Relaxed point defects in ZnAgInTe3 (I-42d)

Each is one defect in a periodic cell, named by the atoms that it adds and removes. Nearby atoms may have rearranged, and its site needn't be the most stable one. Unless it was free, the lattice is the bulk crystal's, which may come from another functional.

Zn in place of one Ag atom (Ag15In16Te48Zn17, charge +1), relaxed in r2SCAN:
96
Lattice="0 12.7199 0 12.7199 6.36 0 3.18 -3.18 -19.0754" pbc="T T T"
Zn 3.182 3.177 -19.057
Zn 9.552 3.174 -19.064
Zn 9.525 9.551 -19.067
Te 4.753 1.566 -17.602
Te 11.144 1.588 -17.598
Te 7.955 4.762 -17.623
Te 14.327 4.777 -17.639
Te 4.748 7.944 -17.645
Te 11.123 7.962 -17.624
Te 7.934 11.13 -17.599
Te 14.327 11.147 -17.607
Ag 3.17 -0.028 -15.983
Ag 3.188 6.384 -15.99
Ag 9.542 6.358 -16.022
Ag 9.537 12.719 -16.01
In 6.355 3.171 -15.942
In 12.729 3.219 -15.943
In 6.349 9.495 -15.945
In 12.724 9.546 -15.943
Te 7.985 1.558 -14.306
Te 4.698 4.766 -14.315
Te 11.041 4.752 -14.307
Te 8.039 7.961 -14.309
Te 14.383 7.953 -14.312
Te 11.095 11.159 -14.31
Te 4.66 11.07 -14.242
Te 14.423 14.367 -14.243
In 6.361 6.364 -12.728
In 12.718 6.353 -12.727
Ag 3.184 3.177 -12.612
Ag 9.493 3.172 -12.61
Zn 3.178 9.544 -12.622
Ag 9.586 9.546 -12.614
In 6.357 12.716 -12.639
In 12.723 12.72 -12.641
Te 14.374 4.718 -11.055
Te 4.702 8.002 -11.058
Te 4.764 1.598 -10.983
Te 7.931 4.799 -10.999
Te 11.153 7.925 -10.999
Te 7.977 11.121 -10.996
Te 14.322 11.119 -10.988
Te 11.105 14.316 -10.994
Zn 3.214 -0.012 -9.539
Zn 6.367 3.188 -9.524
Zn 3.148 6.362 -9.535
Zn 9.54 6.364 -9.548
Zn 12.725 9.528 -9.524
Zn 6.356 9.572 -9.541
Zn 9.535 12.722 -9.518
Zn 12.715 15.87 -9.536
Te 1.604 1.556 -8.102
Te 4.762 4.793 -8.101
Te 11.138 4.779 -8.106
Te 1.589 7.947 -8.076
Te 7.938 7.948 -8.111
Te 4.769 11.132 -8.071
Te 11.123 11.127 -8.088
Te 7.955 14.315 -8.081
Ag 6.359 6.363 -6.473
Ag 12.715 6.361 -6.47
Ag 6.365 12.73 -6.467
Ag 12.709 12.714 -6.468
In 3.179 3.182 -6.404
In 9.556 3.186 -6.388
In 3.179 9.541 -6.367
In 9.524 9.543 -6.39
Te 4.77 1.532 -4.777
Te 1.59 4.835 -4.777
Te 7.954 4.84 -4.777
Te 4.775 7.876 -4.763
Te 11.124 7.885 -4.778
Te 1.581 11.198 -4.765
Te 7.946 11.202 -4.765
Te 11.13 14.24 -4.768
In 12.713 9.544 -3.153
In 6.364 3.184 -3.148
Ag 3.186 6.344 -3.068
Ag 9.541 6.362 -3.076
In 6.361 9.541 -3.14
Ag 3.184 12.722 -3.08
Ag 9.536 12.727 -3.064
In 12.723 15.89 -3.142
Te 1.587 1.586 -1.467
Te 1.587 7.927 -1.453
Te 7.949 7.938 -1.452
Te 4.771 11.142 -1.452
Te 11.136 11.146 -1.451
Te 11.129 17.49 -1.464
Te 4.782 4.773 -1.439
Te 7.94 14.304 -1.445
Zn 3.172 3.177 -0.005
Zn 12.713 6.364 -0.033
Zn 3.183 9.529 -0.02
Zn 9.535 9.549 -0.016
Zn 9.544 15.897 -0.004

Zn in place of one In atom (Ag16In15Te48Zn17, charge -1), relaxed in r2SCAN:
96
Lattice="0 12.7199 0 12.7199 6.36 0 3.18 -3.18 -19.0754" pbc="T T T"
Te 4.764 1.596 -17.634
Te 11.128 1.594 -17.641
Te 7.954 4.763 -17.63
Te 14.309 4.764 -17.637
Te 4.762 7.956 -17.634
Te 11.123 7.955 -17.634
Te 7.954 11.126 -17.631
Te 14.313 11.124 -17.631
Ag 3.177 -0.002 -16.019
Ag 3.181 6.358 -16.015
Ag 9.54 6.358 -16.016
Ag 9.542 12.72 -16.019
In 6.361 3.178 -15.927
In 12.718 3.177 -15.931
In 6.357 9.539 -15.93
In 12.716 9.538 -15.928
Te 8.018 1.583 -14.304
Te 4.705 4.771 -14.301
Te 11.067 4.774 -14.305
Te 8.013 7.943 -14.307
Te 14.376 7.945 -14.305
Te 4.704 11.135 -14.305
Te 11.062 11.133 -14.301
Te 14.373 14.303 -14.307
In 6.353 6.366 -12.661
In 12.729 6.351 -12.661
In 6.362 12.719 -12.662
In 12.72 12.718 -12.661
Ag 3.181 3.176 -12.596
Ag 9.55 3.175 -12.601
Ag 3.179 9.537 -12.602
Ag 9.532 9.539 -12.6
Te 4.761 1.578 -10.975
Te 7.959 4.77 -10.986
Te 14.319 4.766 -10.975
Te 11.126 7.948 -10.982
Te 4.765 7.954 -10.978
Te 7.949 11.126 -10.972
Te 14.323 11.138 -10.976
Te 11.138 14.314 -10.971
Zn 3.221 -0.048 -9.493
Zn 6.361 3.175 -9.522
Zn 3.14 6.409 -9.495
Zn 9.536 6.363 -9.515
Zn 12.734 9.535 -9.517
Zn 6.31 9.584 -9.48
Zn 9.538 12.723 -9.532
Zn 12.774 15.856 -9.477
Te 1.6 1.569 -8.08
Te 4.763 4.784 -8.089
Te 11.132 4.771 -8.086
Te 7.946 7.954 -8.079
Te 11.134 11.142 -8.079
Te 7.949 14.298 -8.071
Te 1.678 8.016 -7.998
Te 4.686 11.062 -7.999
Ag 6.331 12.682 -6.503
Ag 12.745 12.762 -6.504
In 3.18 3.184 -6.394
In 9.545 3.184 -6.388
Ag 12.757 6.315 -6.441
Ag 6.319 6.4 -6.444
Zn 3.18 9.542 -6.4
In 9.54 9.545 -6.389
Te 4.683 7.968 -4.865
Te 1.677 11.111 -4.862
Te 4.772 1.515 -4.776
Te 1.586 4.846 -4.774
Te 7.94 4.847 -4.782
Te 11.141 7.874 -4.783
Te 7.947 11.194 -4.769
Te 11.134 14.246 -4.771
In 6.355 3.185 -3.165
In 6.305 9.504 -3.216
In 12.725 9.536 -3.166
In 12.777 15.936 -3.216
Ag 3.215 6.404 -3.123
Ag 9.541 6.362 -3.081
Ag 3.144 12.677 -3.119
Ag 9.542 12.72 -3.083
Te 1.591 1.577 -1.474
Te 4.764 4.785 -1.475
Te 1.585 7.946 -1.473
Te 7.927 7.954 -1.487
Te 4.773 11.131 -1.474
Te 11.133 11.128 -1.465
Te 7.947 14.308 -1.464
Te 11.151 17.486 -1.49
Zn 3.178 3.178 -0.023
Zn 6.358 6.365 -0.028
Zn 12.713 6.36 -0.029
Zn 3.178 9.537 -0.024
Zn 9.526 9.53 -0.027
Zn 6.35 12.717 -0.025
Zn 12.721 12.727 -0.026
Zn 9.555 15.904 -0.027

In in place of one Te atom (Ag16In17Te47Zn16, charge +1), relaxed in r2SCAN:
96
Lattice="0 12.7199 0 12.7199 6.36 0 3.18 -3.18 -19.0754" pbc="T T T"
Zn 3.196 3.095 -19.055
Zn 9.541 9.494 -19.07
Te 4.751 7.783 -17.801
Te 14.335 4.664 -17.658
Te 4.82 1.502 -17.573
Te 11.105 1.527 -17.617
Te 7.979 4.713 -17.615
Te 11.14 7.906 -17.61
Te 7.927 11.045 -17.603
Te 14.338 11.074 -17.633
Ag 2.981 0.083 -16.122
In 6.11 9.469 -16.074
In 12.655 3.173 -15.953
Ag 3.222 6.309 -16.048
Ag 9.491 6.382 -15.994
Ag 9.494 12.672 -15.999
In 6.408 3.138 -15.89
In 12.748 9.502 -15.939
Te 7.928 8.039 -14.382
Te 14.413 14.319 -14.397
Te 4.727 4.756 -14.316
Te 11.011 4.755 -14.308
In 4.566 11.108 -14.319
Te 11.116 11.123 -14.319
Te 7.925 1.451 -14.247
Te 14.421 7.925 -14.232
In 6.392 6.375 -12.728
In 12.659 6.353 -12.683
In 12.739 12.743 -12.685
In 6.087 0.034 -12.553
Ag 9.456 3.131 -12.641
Ag 3.226 3.212 -12.573
Ag 9.494 9.564 -12.649
Ag 2.964 9.446 -12.5
Te 7.969 4.806 -11.006
Te 14.327 4.868 -10.967
Te 4.803 8.019 -11.049
Te 11.1 7.994 -11.026
Te 7.93 11.189 -11.039
Te 14.33 11.167 -11.003
Te 11.129 14.339 -11.019
Te 4.752 1.738 -10.822
Zn 3.179 6.421 -9.568
Zn 9.554 6.388 -9.554
Zn 12.711 9.574 -9.559
Zn 9.52 12.749 -9.566
Zn 3.194 0.093 -9.457
Zn 6.403 9.606 -9.544
Zn 12.726 15.904 -9.538
Zn 6.407 3.29 -9.446
Te 1.543 1.622 -8.058
Te 11.139 4.795 -8.101
Te 4.755 4.867 -8.066
Te 1.598 7.969 -8.089
Te 7.953 7.96 -8.105
Te 4.766 11.151 -8.083
Te 11.11 11.158 -8.117
Te 7.971 14.334 -8.077
Ag 6.374 12.735 -6.48
Ag 12.719 12.719 -6.503
In 3.184 3.207 -6.402
In 9.571 3.191 -6.386
Ag 6.383 6.404 -6.449
Ag 12.713 6.352 -6.444
In 3.193 9.554 -6.378
In 9.547 9.553 -6.408
Te 4.764 1.522 -4.79
Te 1.57 4.834 -4.788
Te 7.945 4.826 -4.78
Te 4.775 7.886 -4.756
Te 11.112 7.88 -4.777
Te 1.584 11.186 -4.754
Te 7.958 11.201 -4.779
Te 11.14 14.223 -4.779
In 6.37 3.154 -3.157
In 6.395 9.529 -3.157
In 12.726 9.515 -3.169
Ag 3.205 6.3 -3.107
Ag 9.528 6.351 -3.092
Ag 3.206 12.699 -3.08
Ag 9.555 12.707 -3.075
In 12.737 15.852 -3.145
Te 1.589 1.556 -1.477
Te 4.779 4.741 -1.46
Te 1.586 7.835 -1.481
Te 4.792 11.097 -1.468
Te 11.142 11.105 -1.463
Te 7.939 14.263 -1.45
Te 11.098 17.447 -1.499
Te 7.958 7.915 -1.444
Zn 3.236 9.409 -0.093
Zn 0.024 12.623 -0.095
Zn 3.228 3.102 -0.022
Zn 6.373 6.316 -0.006
Zn 9.556 9.521 -0.022
Zn 9.545 15.85 -0.012

In in place of one Te atom (Ag16In17Te47Zn16, charge +3), relaxed in r2SCAN:
96
Lattice="0 12.7199 0 12.7199 6.36 0 3.18 -3.18 -19.0754" pbc="T T T"
Zn 12.581 6.302 -19.058
In 3.946 0.728 -18.298
Te 7.896 4.706 -17.705
Te 14.258 4.685 -17.707
Te 11.151 1.624 -17.621
Te 4.75 7.946 -17.607
Te 11.088 7.897 -17.583
Te 8.045 11.038 -17.581
Te 14.239 11.196 -17.549
Ag 9.66 12.68 -16.052
Ag 9.442 6.275 -16.017
Ag 3.199 6.374 -15.971
In 6.372 9.487 -15.902
In 12.658 9.511 -15.901
Ag 2.906 -0.24 -15.842
In 12.7 3.143 -15.821
In 6.826 3.61 -15.418
Te 8.101 1.479 -14.294
Te 11.074 4.812 -14.296
Te 8.025 7.922 -14.286
Te 14.405 8 -14.307
Te 11.064 11.122 -14.268
Te 4.767 11.174 -14.344
Te 14.403 14.299 -14.266
Te 4.71 4.854 -14.205
In 6.345 0.027 -12.594
Ag 3.204 3.193 -12.56
Ag 9.538 3.198 -12.62
In 12.745 6.388 -12.645
Ag 9.532 9.527 -12.586
Ag 3.207 9.608 -12.648
In 12.712 12.73 -12.634
In 6.356 6.47 -12.535
Te 4.757 1.609 -10.951
Te 7.969 4.779 -10.985
Te 14.339 4.784 -10.998
Te 11.132 7.962 -10.984
Te 7.96 11.127 -10.99
Te 14.324 11.143 -10.983
Te 11.115 14.335 -10.984
Te 4.716 8.037 -10.939
Zn 3.174 -0.001 -9.51
Zn 6.386 3.188 -9.51
Zn 3.168 6.374 -9.517
Zn 9.555 6.366 -9.528
Zn 12.731 9.546 -9.534
Zn 6.359 9.58 -9.498
Zn 9.536 12.731 -9.547
Zn 12.727 15.917 -9.547
Te 1.59 1.592 -8.085
Te 4.782 4.796 -8.099
Te 11.142 4.784 -8.088
Te 7.947 7.946 -8.095
Te 1.585 7.969 -8.089
Te 11.121 11.14 -8.106
Te 4.776 11.169 -8.052
Te 7.953 14.293 -8.078
Ag 6.355 6.375 -6.481
Ag 12.714 6.383 -6.487
Ag 12.696 12.737 -6.526
In 3.209 3.181 -6.442
In 9.551 3.18 -6.422
In 3.18 9.553 -6.406
In 9.532 9.553 -6.429
Ag 6.379 12.731 -6.438
Te 4.755 1.527 -4.767
Te 7.961 4.845 -4.803
Te 1.608 4.873 -4.847
Te 4.749 7.873 -4.781
Te 11.095 7.862 -4.79
Te 1.59 11.229 -4.78
Te 7.971 11.196 -4.752
Te 11.131 14.223 -4.788
In 12.732 9.562 -3.335
In 6.422 3.151 -3.219
In 6.331 9.543 -3.198
In 12.719 15.908 -3.232
Ag 3.176 6.323 -3.112
Ag 9.517 6.349 -3.084
Ag 3.209 12.693 -3.088
Ag 9.544 12.741 -3.082
Te 1.511 1.59 -1.475
Te 4.785 4.745 -1.5
Te 1.579 7.917 -1.494
Te 7.894 7.921 -1.496
Te 11.119 17.46 -1.508
Te 11.137 11.039 -1.442
Te 4.757 11.109 -1.45
Te 7.954 14.29 -1.44
Zn 3.623 2.713 -0.4
Zn 12.261 13.147 -0.374
Zn 6.388 6.308 -0.015
Zn 3.112 9.57 -0.014
Zn 6.404 12.641 -0.027
Zn 9.509 15.932 -0.024
Zn 12.692 18.955 -0.023

In in place of one Te atom (Ag16In17Te47Zn16, charge -1), relaxed in r2SCAN:
96
Lattice="0 12.7199 0 12.7199 6.36 0 3.18 -3.18 -19.0754" pbc="T T T"
Zn 9.559 3.154 -19.054
Zn 6.431 -0.065 -19.038
Zn 3.211 3.111 -19.035
Te 14.297 4.67 -17.717
Te 4.881 7.936 -17.657
Te 11.147 1.557 -17.625
Te 7.962 4.735 -17.631
Te 11.151 7.934 -17.624
Te 7.98 11.062 -17.615
Te 14.341 11.105 -17.627
Te 4.802 1.513 -17.548
Ag 2.822 0.164 -16.161
Ag 3.296 6.339 -16.095
Ag 9.524 6.358 -16.019
Ag 9.473 12.752 -16.024
In 6.426 3.144 -15.873
In 12.722 3.161 -15.924
In 12.689 9.578 -15.924
In 6.145 9.784 -15.743
Te 8.014 7.987 -14.37
Te 14.372 14.205 -14.366
Te 4.735 4.77 -14.307
Te 11.077 4.769 -14.312
In 4.021 11.119 -14.322
Te 11.007 11.138 -14.309
Te 8.002 1.551 -14.241
Te 14.359 8.052 -14.237
In 6.127 12.471 -12.88
In 6.435 6.39 -12.742
In 12.716 6.366 -12.681
In 12.69 12.685 -12.682
Ag 9.524 3.189 -12.609
Ag 9.483 9.523 -12.595
Ag 3.292 3.194 -12.524
Ag 2.832 9.391 -12.442
Te 4.81 8.027 -11.066
Te 4.877 1.602 -10.959
Te 7.964 4.803 -10.979
Te 11.138 7.976 -10.991
Te 7.962 11.199 -11.011
Te 14.34 11.153 -10.987
Te 11.14 14.328 -10.991
Te 14.289 4.865 -10.883
Zn 3.21 6.434 -9.583
Zn 6.431 9.607 -9.571
Zn 9.537 12.725 -9.553
Zn 3.272 0.125 -9.513
Zn 6.354 3.221 -9.515
Zn 9.555 6.385 -9.545
Zn 12.751 9.545 -9.524
Zn 12.697 15.914 -9.501
Te 4.767 4.845 -8.084
Te 11.115 4.792 -8.055
Te 1.613 7.97 -8.092
Te 7.96 7.959 -8.089
Te 4.787 11.149 -8.091
Te 11.15 11.149 -8.091
Te 7.971 14.33 -8.08
Te 1.608 1.602 -8.049
Ag 6.382 6.384 -6.461
Ag 12.735 6.36 -6.455
Ag 6.38 12.732 -6.477
Ag 12.752 12.727 -6.488
In 3.202 3.22 -6.397
In 9.539 3.184 -6.368
In 3.204 9.566 -6.399
In 9.561 9.552 -6.408
Te 4.78 1.535 -4.781
Te 1.592 4.837 -4.765
Te 7.943 4.839 -4.753
Te 4.774 7.891 -4.771
Te 11.135 7.888 -4.77
Te 1.599 11.185 -4.754
Te 7.968 11.196 -4.777
Te 11.157 14.236 -4.78
In 6.373 9.544 -3.155
In 6.367 3.169 -3.126
Ag 3.205 6.34 -3.081
Ag 9.552 6.358 -3.072
In 12.746 9.518 -3.14
Ag 3.205 12.717 -3.074
Ag 9.575 12.705 -3.085
In 12.748 15.86 -3.133
Te 1.609 1.573 -1.45
Te 7.942 7.928 -1.463
Te 4.798 11.121 -1.465
Te 11.154 11.116 -1.455
Te 7.977 14.283 -1.467
Te 11.152 17.476 -1.485
Te 4.78 4.766 -1.442
Te 1.596 7.879 -1.449
Zn 3.187 9.506 -0.025
Zn 9.536 9.524 -0.029
Zn 0.097 12.602 -0.023
Zn 6.376 12.715 0.001
Zn 9.572 15.883 -0.022

In in place of one Te atom (Ag16In17Te47Zn16, charge -3), relaxed in r2SCAN:
96
Lattice="0 12.7199 0 12.7199 6.36 0 3.18 -3.18 -19.0754" pbc="T T T"
Zn 3.182 3.215 -19.055
Zn 3.244 9.462 -19.058
Zn 9.516 9.558 -19.062
Zn 12.74 12.721 -19.05
Zn 6.406 -0.053 -19.04
Zn 9.56 3.165 -19.046
Te 14.284 4.772 -17.766
Te 4.791 1.627 -17.671
Te 11.16 1.601 -17.599
Te 7.947 4.744 -17.636
Te 11.115 7.943 -17.65
Te 4.855 7.952 -17.639
Te 7.924 11.058 -17.621
Te 14.306 11.14 -17.58
Ag 3.051 0.138 -16.203
Ag 9.414 12.799 -16.081
Ag 9.567 6.317 -16.024
Ag 3.195 6.453 -16.019
In 6.392 3.142 -15.883
In 12.829 3.191 -15.93
In 12.599 9.596 -15.892
In 6.128 9.761 -15.608
In 3.979 -1.593 -14.436
Te 14.343 8.017 -14.367
Te 7.933 1.53 -14.252
Te 11.102 4.732 -14.32
Te 4.677 4.761 -14.326
Te 8.026 7.878 -14.332
Te 10.84 11.114 -14.343
Te 14.478 14.394 -14.213
In 6.016 12.343 -12.917
In 12.695 12.661 -12.836
Ag 9.532 3.117 -12.651
In 6.403 6.318 -12.726
In 12.764 6.351 -12.726
Ag 3.218 3.131 -12.574
Ag 9.438 9.465 -12.558
Ag 3.29 9.531 -12.404
Te 4.84 1.567 -10.99
Te 7.975 4.731 -10.989
Te 11.159 7.931 -11.006
Te 14.319 11.125 -11.014
Te 7.947 11.174 -10.988
Te 11.157 14.278 -11.017
Te 14.314 4.8 -10.941
Te 4.858 7.881 -10.927
Zn 3.221 0.084 -9.567
Zn 3.191 6.317 -9.557
Zn 9.548 6.349 -9.573
Zn 12.765 9.53 -9.562
Zn 9.555 12.71 -9.58
Zn 12.685 15.902 -9.566
Zn 6.344 3.157 -9.542
Zn 6.452 9.567 -9.546
Te 1.601 1.577 -8.055
Te 4.776 4.762 -8.055
Te 11.109 4.775 -8.069
Te 1.6 7.946 -8.13
Te 7.986 7.924 -8.07
Te 4.773 11.133 -8.112
Te 11.156 11.123 -8.099
Te 7.969 14.291 -8.09
Ag 6.375 6.353 -6.472
Ag 12.707 6.358 -6.467
Ag 6.367 12.708 -6.492
Ag 12.748 12.719 -6.504
In 3.208 3.162 -6.371
In 9.524 3.171 -6.401
In 3.18 9.546 -6.443
In 9.575 9.537 -6.409
Te 1.589 4.823 -4.769
Te 7.945 4.82 -4.758
Te 4.75 7.875 -4.806
Te 1.603 11.191 -4.794
Te 7.958 11.176 -4.785
Te 11.143 14.234 -4.802
Te 4.805 1.498 -4.745
Te 11.14 7.888 -4.748
In 6.331 9.532 -3.173
In 12.726 15.895 -3.165
In 6.377 3.166 -3.109
Ag 3.199 6.336 -3.077
Ag 9.543 6.343 -3.069
In 12.729 9.544 -3.116
Ag 3.183 12.702 -3.066
Ag 9.554 12.718 -3.1
Te 1.594 1.576 -1.46
Te 1.58 7.925 -1.495
Te 7.915 7.933 -1.495
Te 4.779 11.113 -1.465
Te 11.134 11.157 -1.453
Te 11.141 17.482 -1.47
Te 4.788 4.769 -1.442
Te 7.982 14.289 -1.45
Zn 9.491 9.555 -0.051
Zn 3.15 9.522 -0.008

In in place of one Te atom (Ag16In17Te47Zn16, charge +2, atomic moments summing to 0.6 μB), relaxed in r2SCAN:
96
Lattice="0 12.7199 0 12.7199 6.36 0 3.18 -3.18 -19.0754" pbc="T T T"
Zn 9.564 3.229 -19.073
Zn 12.565 6.326 -19.052
In 3.983 0.734 -18.235
Te 7.732 4.567 -17.77
Te 14.256 4.692 -17.719
Te 11.142 1.655 -17.639
Te 4.774 7.937 -17.645
Te 8.05 11.039 -17.59
Te 11.033 7.847 -17.543
Te 14.222 11.192 -17.539
Ag 9.284 6.154 -16.054
Ag 9.692 12.681 -16.069
Ag 3.247 6.35 -16
In 6.36 9.49 -15.915
In 12.651 9.471 -15.903
Ag 2.889 -0.28 -15.811
In 12.714 3.134 -15.825
In 7.408 4.097 -14.904
Te 8.026 1.375 -14.36
Te 11.086 4.807 -14.304
Te 7.994 7.924 -14.28
Te 14.419 7.996 -14.299
Te 4.746 11.133 -14.324
Te 11.07 11.102 -14.283
Te 14.409 14.259 -14.296
Te 4.728 4.843 -14.23
Ag 9.432 3.155 -12.698
In 12.745 6.383 -12.651
Ag 3.241 3.216 -12.574
Ag 9.523 9.527 -12.601
Ag 3.162 9.573 -12.648
In 6.377 12.723 -12.61
In 12.702 12.724 -12.648
In 6.228 6.495 -12.544
Te 4.756 1.582 -10.969
Te 7.926 4.807 -11.012
Te 14.326 4.776 -10.991
Te 11.125 7.959 -10.993
Te 7.947 11.089 -10.958
Te 14.318 11.139 -10.99
Te 11.089 14.346 -11.02
Te 4.686 8.073 -10.878
Zn 6.371 3.186 -9.55
Zn 9.54 6.355 -9.557
Zn 12.724 9.55 -9.551
Zn 9.533 12.723 -9.569
Zn 12.701 15.904 -9.561
Zn 3.179 -0.005 -9.519
Zn 3.145 6.367 -9.506
Zn 6.368 9.567 -9.44
Te 1.587 1.593 -8.102
Te 4.777 4.789 -8.107
Te 11.123 4.781 -8.101
Te 7.96 7.921 -8.07
Te 1.561 7.967 -8.081
Te 11.122 11.141 -8.114
Te 7.947 14.299 -8.107
Te 4.769 11.175 -8.031
Ag 6.341 6.359 -6.47
Ag 12.709 6.375 -6.512
Ag 12.686 12.727 -6.51
In 3.201 3.181 -6.449
In 9.535 3.175 -6.435
In 3.169 9.549 -6.404
In 9.541 9.554 -6.433
Ag 6.4 12.732 -6.445
Te 4.769 1.534 -4.787
Te 7.962 4.838 -4.801
Te 1.611 4.875 -4.84
Te 4.745 7.877 -4.775
Te 11.117 7.872 -4.8
Te 1.577 11.231 -4.791
Te 7.986 11.2 -4.759
Te 11.116 14.227 -4.793
In 12.735 9.57 -3.311
In 6.419 3.15 -3.204
In 6.344 9.547 -3.201
In 12.715 15.903 -3.235
Ag 3.177 6.32 -3.09
Ag 9.55 6.34 -3.106
Ag 3.21 12.706 -3.119
Ag 9.554 12.735 -3.067
Te 1.527 1.59 -1.481
Te 4.812 4.753 -1.497
Te 1.575 7.944 -1.502
Te 7.93 7.928 -1.525
Te 4.78 11.145 -1.485
Te 11.127 17.459 -1.504
Te 11.148 11.05 -1.418
Te 7.964 14.29 -1.432
Zn 3.636 2.727 -0.408
Zn 12.25 13.189 -0.389
Zn 3.204 9.573 -0.023
Zn 6.418 12.636 -0.016
Zn 9.504 15.947 -0.009
Zn 12.705 18.961 -0.024

In in place of one Te atom (Ag16In17Te47Zn16, charge -2, atomic moments summing to 0.5 μB), relaxed in r2SCAN:
96
Lattice="0 12.7199 0 12.7199 6.36 0 3.18 -3.18 -19.0754" pbc="T T T"
Zn 3.248 9.449 -19.068
Zn 9.54 9.553 -19.062
Zn 6.424 -0.052 -19.036
Zn 3.207 3.164 -19.046
Zn 9.562 3.162 -19.048
Te 14.295 4.719 -17.71
Te 4.801 1.579 -17.613
Te 11.157 1.577 -17.614
Te 7.96 4.753 -17.636
Te 4.861 7.948 -17.644
Te 11.139 7.941 -17.63
Te 7.953 11.061 -17.615
Te 14.322 11.119 -17.612
Ag 2.99 0.12 -16.151
Ag 3.248 6.379 -16.064
Ag 9.447 12.772 -16.052
Ag 9.54 6.349 -16.007
In 6.411 3.155 -15.883
In 12.766 3.167 -15.916
In 12.654 9.589 -15.9
In 6.123 9.787 -15.678
Te 7.998 1.577 -14.257
Te 4.714 4.77 -14.308
Te 11.101 4.763 -14.312
Te 8.016 7.942 -14.344
Te 14.363 8.033 -14.309
In 4.038 11.132 -14.327
Te 10.938 11.144 -14.311
Te 14.388 14.245 -14.294
In 6.105 12.454 -12.919
In 6.418 6.367 -12.724
In 12.756 6.367 -12.7
In 12.673 12.677 -12.718
Ag 9.54 3.181 -12.619
Ag 9.463 9.504 -12.578
Ag 3.254 3.16 -12.549
Ag 3.028 9.444 -12.456
Te 4.867 1.596 -10.968
Te 7.969 4.776 -10.976
Te 4.82 7.957 -10.995
Te 11.153 7.962 -11
Te 14.329 11.144 -11.003
Te 7.955 11.197 -11.002
Te 11.145 14.319 -10.989
Te 14.296 4.825 -10.908
Zn 3.209 6.379 -9.567
Zn 9.559 6.375 -9.559
Zn 6.437 9.59 -9.571
Zn 9.542 12.715 -9.563
Zn 3.247 0.1 -9.549
Zn 6.351 3.201 -9.515
Zn 12.754 9.544 -9.54
Zn 12.693 15.923 -9.51
Te 1.606 1.595 -8.059
Te 4.769 4.81 -8.057
Te 7.978 7.949 -8.085
Te 1.61 7.959 -8.107
Te 4.786 11.146 -8.101
Te 11.156 11.144 -8.088
Te 7.975 14.316 -8.08
Te 11.11 4.793 -8.048
Ag 6.385 6.38 -6.465
Ag 12.731 6.369 -6.458
Ag 6.38 12.723 -6.481
Ag 12.754 12.728 -6.484
In 3.204 3.19 -6.383
In 9.533 3.18 -6.374
In 9.57 9.547 -6.406
In 3.198 9.56 -6.418
Te 4.793 1.521 -4.764
Te 1.594 4.829 -4.763
Te 7.945 4.837 -4.754
Te 4.768 7.891 -4.782
Te 11.141 7.892 -4.759
Te 1.604 11.194 -4.77
Te 7.969 11.19 -4.777
Te 11.153 14.24 -4.782
In 6.359 9.542 -3.158
In 6.374 3.171 -3.119
Ag 3.206 6.341 -3.08
Ag 9.549 6.359 -3.072
In 12.74 9.529 -3.123
Ag 3.196 12.719 -3.064
Ag 9.57 12.709 -3.083
In 12.742 15.884 -3.146
Te 1.592 7.908 -1.474
Te 7.934 7.932 -1.475
Te 4.792 11.126 -1.463
Te 7.981 14.289 -1.461
Te 11.147 17.484 -1.481
Te 1.602 1.576 -1.444
Te 4.787 4.771 -1.442
Te 11.147 11.132 -1.443
Zn 3.167 9.525 -0.017
Zn 9.524 9.526 -0.026
Zn 9.568 15.894 -0.005
